Relaxed structures from a DFT study of CCN adsorbed on Al/Ni-terminated NiAl(110)

They can include metastable forms and reference structures, such as a clean host or a free molecule. Learned potentials proposed many of the starting structures, and made any amorphous part.

A slab (Al32C2NNi32), relaxed in rev-vdW-DF2 with the first 32 atoms held:
67
Lattice="9.9787 0 0 -3.3262 9.408 0 0 0 22.5" pbc="T T F"
Ni 0 0 6
Al 2.495 0 6
Ni 4.989 0 6
Al 7.484 0 6
Al -0.832 2.352 6
Ni 1.663 2.352 6
Al 4.158 2.352 6
Ni 6.652 2.352 6
Ni -1.663 4.704 6
Al 0.832 4.704 6
Ni 3.326 4.704 6
Al 5.821 4.704 6
Al -2.495 7.056 6
Ni 0 7.056 6
Al 2.495 7.056 6
Ni 4.989 7.056 6
Al 0.832 1.176 8.037
Ni 3.326 1.176 8.037
Al 5.821 1.176 8.037
Ni 8.316 1.176 8.037
Ni 0 3.528 8.037
Al 2.495 3.528 8.037
Ni 4.989 3.528 8.037
Al 7.484 3.528 8.037
Al -0.832 5.88 8.037
Ni 1.663 5.88 8.037
Al 4.158 5.88 8.037
Ni 6.653 5.88 8.037
Ni -1.663 8.232 8.037
Al 0.832 8.232 8.037
Ni 3.326 8.232 8.037
Al 5.821 8.232 8.037
Al 2.495 0 10.036
Ni 9.966 0.013 10.023
Al 4.15 2.341 10.04
Ni 1.646 2.36 10.023
Al 9.138 2.358 10.037
Ni 0.017 7.048 10.023
Al 2.504 7.049 10.037
Al -2.487 7.067 10.04
Ni 1.676 9.395 10.023
Al 7.484 0 10.065
Ni 6.655 2.376 10.057
Al 0.832 4.704 10.065
Ni 3.348 4.714 10.057
Al 5.821 4.704 10.1
Ni 8.294 4.694 10.057
Ni 4.987 7.032 10.057
Ni 3.3 1.138 11.965
Ni 8.302 1.232 11.976
Ni -0.057 3.522 11.976
Ni 1.722 5.885 11.976
Ni 3.341 8.175 11.976
Ni -1.636 8.269 11.965
Ni 4.819 3.286 12.12
Ni 6.825 6.122 12.12
Al 5.825 1.094 12.176
Al 0.82 1.184 12.174
Al 2.417 3.504 12.176
Al 7.418 3.575 12.195
Al 4.226 5.832 12.196
Al -0.753 5.903 12.176
Al 0.844 8.223 12.174
Al 5.818 8.313 12.176
C 5.823 4.703 13.04
C 5.823 4.702 14.451
N 5.824 4.699 15.626

A slab (Al32C2NNi32), relaxed in rev-vdW-DF2 with the first 32 atoms held:
67
Lattice="9.9787 0 0 -3.3262 9.408 0 0 0 22.5" pbc="T T F"
Ni 0 0 6
Al 2.495 0 6
Ni 4.989 0 6
Al 7.484 0 6
Al -0.832 2.352 6
Ni 1.663 2.352 6
Al 4.158 2.352 6
Ni 6.652 2.352 6
Ni -1.663 4.704 6
Al 0.832 4.704 6
Ni 3.326 4.704 6
Al 5.821 4.704 6
Al -2.495 7.056 6
Ni 0 7.056 6
Al 2.495 7.056 6
Ni 4.989 7.056 6
Al 0.832 1.176 8.037
Ni 3.326 1.176 8.037
Al 5.821 1.176 8.037
Ni 8.316 1.176 8.037
Ni 0 3.528 8.037
Al 2.495 3.528 8.037
Ni 4.989 3.528 8.037
Al 7.484 3.528 8.037
Al -0.832 5.88 8.037
Ni 1.663 5.88 8.037
Al 4.158 5.88 8.037
Ni 6.653 5.88 8.037
Ni -1.663 8.232 8.037
Al 0.832 8.232 8.037
Ni 3.326 8.232 8.037
Al 5.821 8.232 8.037
Ni 0.035 0.008 10.026
Al 9.144 2.337 10.028
Ni 6.648 2.36 10.02
Al 0.804 4.657 9.991
Al 5.808 4.707 10.022
Ni 8.282 4.699 10.006
Ni 5.006 7.074 10.024
Al -0.807 9.402 10.042
Al 7.495 0.003 10.074
Ni 1.688 2.339 10.06
Al 4.159 2.34 10.069
Ni 3.296 4.686 10.143
Al -2.471 7.069 10.053
Ni 0.032 7.066 10.059
Al 2.516 7.051 10.091
Ni 1.679 9.37 10.088
Ni -0.028 3.471 11.933
Ni 1.426 5.708 11.942
Ni 6.641 5.879 11.948
Ni 3.362 1.114 12.008
Ni 8.362 1.208 11.984
Ni 4.997 3.559 11.951
Ni -1.572 8.25 11.988
Al -0.931 5.858 12.134
Al 4.235 5.962 12.08
Al 0.867 1.172 12.191
Al 5.845 1.245 12.176
Al 7.481 3.532 12.168
Al 0.933 8.177 12.244
Al 5.931 8.267 12.166
Ni 3.502 8.42 12.167
Al 2.544 3.424 12.46
C 2.569 6.979 13.092
C 2.472 5.782 13.717
N 2.406 4.593 14.071

A slab (Al32C2NNi32), relaxed in rev-vdW-DF2 with the first 32 atoms held:
67
Lattice="9.9787 0 0 -3.3262 9.408 0 0 0 22.5" pbc="T T F"
Ni 0 0 6
Al 2.495 0 6
Ni 4.989 0 6
Al 7.484 0 6
Al -0.832 2.352 6
Ni 1.663 2.352 6
Al 4.158 2.352 6
Ni 6.652 2.352 6
Ni -1.663 4.704 6
Al 0.832 4.704 6
Ni 3.326 4.704 6
Al 5.821 4.704 6
Al -2.495 7.056 6
Ni 0 7.056 6
Al 2.495 7.056 6
Ni 4.989 7.056 6
Al 0.832 1.176 8.037
Ni 3.326 1.176 8.037
Al 5.821 1.176 8.037
Ni 8.316 1.176 8.037
Ni 0 3.528 8.037
Al 2.495 3.528 8.037
Ni 4.989 3.528 8.037
Al 7.484 3.528 8.037
Al -0.832 5.88 8.037
Ni 1.663 5.88 8.037
Al 4.158 5.88 8.037
Ni 6.653 5.88 8.037
Ni -1.663 8.232 8.037
Al 0.832 8.232 8.037
Ni 3.326 8.232 8.037
Al 5.821 8.232 8.037
Ni 0 0 10.042
Al 2.493 0.029 10.033
Ni 4.99 0 10.021
Al 4.129 2.344 10.033
Ni 6.634 2.326 10.031
Ni -1.663 4.704 9.978
Ni 3.326 4.704 10.042
Ni 0.018 7.082 10.031
Al 2.523 7.064 10.033
Al 4.16 9.378 10.033
Ni 1.622 2.381 10.056
Al 9.13 2.361 10.094
Al 0.817 4.717 10.094
Al 5.836 4.691 10.095
Al -2.477 7.046 10.095
Ni 5.031 7.026 10.056
Ni 8.276 1.064 11.96
Ni 3.294 1.199 11.977
Ni 4.897 3.453 11.96
Ni 1.756 5.954 11.96
Ni 3.359 8.209 11.977
Ni -1.623 8.345 11.96
Ni -0.101 3.599 12.078
Ni 6.751 5.81 12.078
Al 5.783 1.122 12.195
Al 0.79 1.224 12.171
Al 7.348 3.337 12.161
Al 2.436 3.551 12.171
Al 4.216 5.857 12.171
Al -0.696 6.072 12.161
Al 5.862 8.185 12.171
Al 0.87 8.286 12.195
C 8.312 4.707 13.171
C 8.31 4.709 14.575
N 8.31 4.708 15.748

A slab (Al32C2NNi32), relaxed in rev-vdW-DF2 with the first 32 atoms held:
67
Lattice="9.9787 0 0 -3.3262 9.408 0 0 0 22.5" pbc="T T F"
Ni 0 0 6
Al 2.495 0 6
Ni 4.989 0 6
Al 7.484 0 6
Al -0.832 2.352 6
Ni 1.663 2.352 6
Al 4.158 2.352 6
Ni 6.652 2.352 6
Ni -1.663 4.704 6
Al 0.832 4.704 6
Ni 3.326 4.704 6
Al 5.821 4.704 6
Al -2.495 7.056 6
Ni 0 7.056 6
Al 2.495 7.056 6
Ni 4.989 7.056 6
Al 0.832 1.176 8.037
Ni 3.326 1.176 8.037
Al 5.821 1.176 8.037
Ni 8.316 1.176 8.037
Ni 0 3.528 8.037
Al 2.495 3.528 8.037
Ni 4.989 3.528 8.037
Al 7.484 3.528 8.037
Al -0.832 5.88 8.037
Ni 1.663 5.88 8.037
Al 4.158 5.88 8.037
Ni 6.653 5.88 8.037
Ni -1.663 8.232 8.037
Al 0.832 8.232 8.037
Ni 3.326 8.232 8.037
Al 5.821 8.232 8.037
Al 2.496 0.013 10.026
Ni 1.639 2.347 10.029
Al 0.831 4.692 10.039
Al 2.508 7.048 10.027
Al -2.446 7.106 9.974
Ni 0.04 7.062 10.006
Ni 1.651 9.4 10.001
Al 4.158 9.394 10.028
Al 4.146 2.337 10.057
Ni 6.654 2.35 10.095
Al 9.14 2.342 10.055
Ni 3.37 4.696 10.105
Al 5.817 4.681 10.128
Ni 8.271 4.692 10.123
Ni 5.013 7.051 10.073
Ni 6.636 9.392 10.067
Ni 6.912 6.064 11.89
Ni -1.611 8.296 11.944
Ni 3.293 8.259 11.916
Ni 3.292 1.127 11.98
Ni 8.303 1.104 11.977
Ni 0.007 3.504 11.976
Ni 1.67 5.868 11.955
Al 5.795 1.091 12.149
Ni 4.856 3.33 12.093
Al -0.722 5.889 12.133
Al 0.813 1.16 12.197
Al 2.451 3.494 12.18
Al 4.063 5.928 12.165
Al 0.838 8.217 12.168
Al 7.548 3.425 12.266
Al 5.786 8.208 12.381
C 5.605 6.479 13.434
N 6.19 3.954 13.539
C 5.96 5.205 13.521

A slab (Al32C2NNi32), relaxed in rev-vdW-DF2 with the first 32 atoms held:
67
Lattice="9.9787 0 0 -3.3262 9.408 0 0 0 22.5" pbc="T T F"
Ni 0 0 6
Al 2.495 0 6
Ni 4.989 0 6
Al 7.484 0 6
Al -0.832 2.352 6
Ni 1.663 2.352 6
Al 4.158 2.352 6
Ni 6.652 2.352 6
Ni -1.663 4.704 6
Al 0.832 4.704 6
Ni 3.326 4.704 6
Al 5.821 4.704 6
Al -2.495 7.056 6
Ni 0 7.056 6
Al 2.495 7.056 6
Ni 4.989 7.056 6
Al 0.832 1.176 8.037
Ni 3.326 1.176 8.037
Al 5.821 1.176 8.037
Ni 8.316 1.176 8.037
Ni 0 3.528 8.037
Al 2.495 3.528 8.037
Ni 4.989 3.528 8.037
Al 7.484 3.528 8.037
Al -0.832 5.88 8.037
Ni 1.663 5.88 8.037
Al 4.158 5.88 8.037
Ni 6.653 5.88 8.037
Ni -1.663 8.232 8.037
Al 0.832 8.232 8.037
Ni 3.326 8.232 8.037
Al 5.821 8.232 8.037
Ni 9.968 0.013 10.015
Al 9.138 2.365 10.023
Ni -1.657 4.708 10.019
Al 0.822 4.71 10.037
Al 5.825 4.712 10.027
Ni -0.002 7.048 10.019
Al 2.479 7.06 10.023
Ni 4.974 7.062 10.015
Al 7.475 7.063 10.035
Al -0.838 9.402 10.027
Al 4.163 9.404 10.042
Ni 5.008 0.048 10.112
Ni 6.613 2.318 10.112
Ni 1.668 2.38 10.058
Ni 3.302 4.691 10.058
Al 4.148 2.359 10.171
Ni 8.349 1.2 11.939
Ni 3.314 8.193 11.939
Ni -0.024 3.538 11.951
Ni 1.645 5.9 11.951
Ni 6.659 5.921 11.961
Ni -1.699 8.212 11.961
Ni 3.143 0.996 12.057
Al 7.517 3.562 12.149
Ni 5.098 3.761 12.057
Al 0.81 8.19 12.149
Al 0.764 1.164 12.156
Al 2.385 3.605 12.235
Al -0.842 5.887 12.167
Al 4.146 5.948 12.156
Al 5.803 8.245 12.168
Al 5.988 1.058 12.36
C 3.812 2.597 13.052
C 4.681 1.982 13.886
N 5.606 1.329 14.338
